Relaxed structures: P63/mmc Hf(0001) on Pm-3m TmTl(111)

3 cells of Hf(0001) on 1 of TmTl(111), with [01-10] along [10-1]; the film is strained by −4.9% and −4.9% in the plane and +2.1% along its normal. The learned potential PET-MAD placed the film on the substrate, for up to three pairs of terminations. DFT then relaxed up to 6 Å on each side of the interface, with the rest of the substrate held and the rest of the film rigid, and the same atoms of each slab alone.

The interface (Hf15Tl6Tm6), relaxed in r2SCAN+rVV10:
27
Lattice="5.243 0 0 -2.6215 4.5405 0 0 0 38.4" pbc="T T F"
Tm 0.002 0.001 7.03
Tl 0.002 3.027 7.553
Tm 2.622 1.512 8.948
Tl 0.001 0.001 10.147
Tm -0.001 3.025 11.159
Tl 2.621 1.514 12.315
Tm 0 0 13.385
Tl -0.002 3.02 14.51
Tm 2.622 1.505 15.531
Tl 2.616 4.536 16.672
Tm 0.004 3.022 17.946
Tl 2.623 1.51 18.552
Hf 0.842 1.498 21.029
Hf -1.73 3.017 21.042
Hf 0.858 4.48 21.04
Hf 4.358 1.484 23.563
Hf 1.743 2.996 23.562
Hf -0.88 4.522 23.571
Hf 0.864 1.488 26.203
Hf 3.485 3.002 26.203
Hf 0.864 4.516 26.203
Hf 4.357 1.482 28.808
Hf 1.736 2.995 28.808
Hf -0.885 4.508 28.808
Hf 0.863 1.484 31.297
Hf 3.484 2.997 31.297
Hf 0.863 4.511 31.297

The strained slab of P63/mmc Hf(0001) alone (Hf15), relaxed in r2SCAN+rVV10:
15
Lattice="5.243 0 0 -2.6215 4.5405 0 0 0 24" pbc="T T F"
Hf 0.866 1.489 6.893
Hf 3.488 3.003 6.893
Hf 0.866 4.516 6.893
Hf 4.366 1.497 9.337
Hf 1.744 3.01 9.337
Hf -0.877 4.524 9.337
Hf 0.868 1.493 11.999
Hf 3.489 3.006 11.999
Hf 0.868 4.52 11.999
Hf 4.361 1.486 14.605
Hf 1.74 2.999 14.605
Hf -0.882 4.513 14.605
Hf 0.866 1.488 17.094
Hf 3.488 3.002 17.094
Hf 0.866 4.515 17.094

The interface (Hf15Tl6Tm6), relaxed in r2SCAN+rVV10:
27
Lattice="5.243 0 0 -2.6215 4.5405 0 0 0 38.4" pbc="T T F"
Tl 0.002 3.034 6.927
Tm 2.623 1.516 7.868
Tl 5.239 0 8.776
Tm -0.003 3.026 10.125
Tl 2.622 1.516 11.192
Tm 0 0 12.321
Tl 0 3.027 13.391
Tm 2.615 1.513 14.513
Tl 2.614 4.538 15.511
Tm -0.018 3.029 16.697
Tl 2.604 1.516 17.852
Tm 5.225 0 18.69
Hf -0.001 3.016 20.577
Hf 2.618 1.503 20.851
Hf 2.619 4.532 21.472
Hf 3.347 0.003 23.596
Hf 0.937 1.642 23.568
Hf 3.559 2.91 23.599
Hf 2.606 1.504 26.265
Hf -0.015 3.017 26.265
Hf 2.606 4.53 26.265
Hf 0.857 1.497 28.871
Hf 3.479 3.01 28.871
Hf 0.857 4.524 28.871
Hf 2.605 1.499 31.359
Hf -0.017 3.012 31.359
Hf 2.605 4.526 31.359
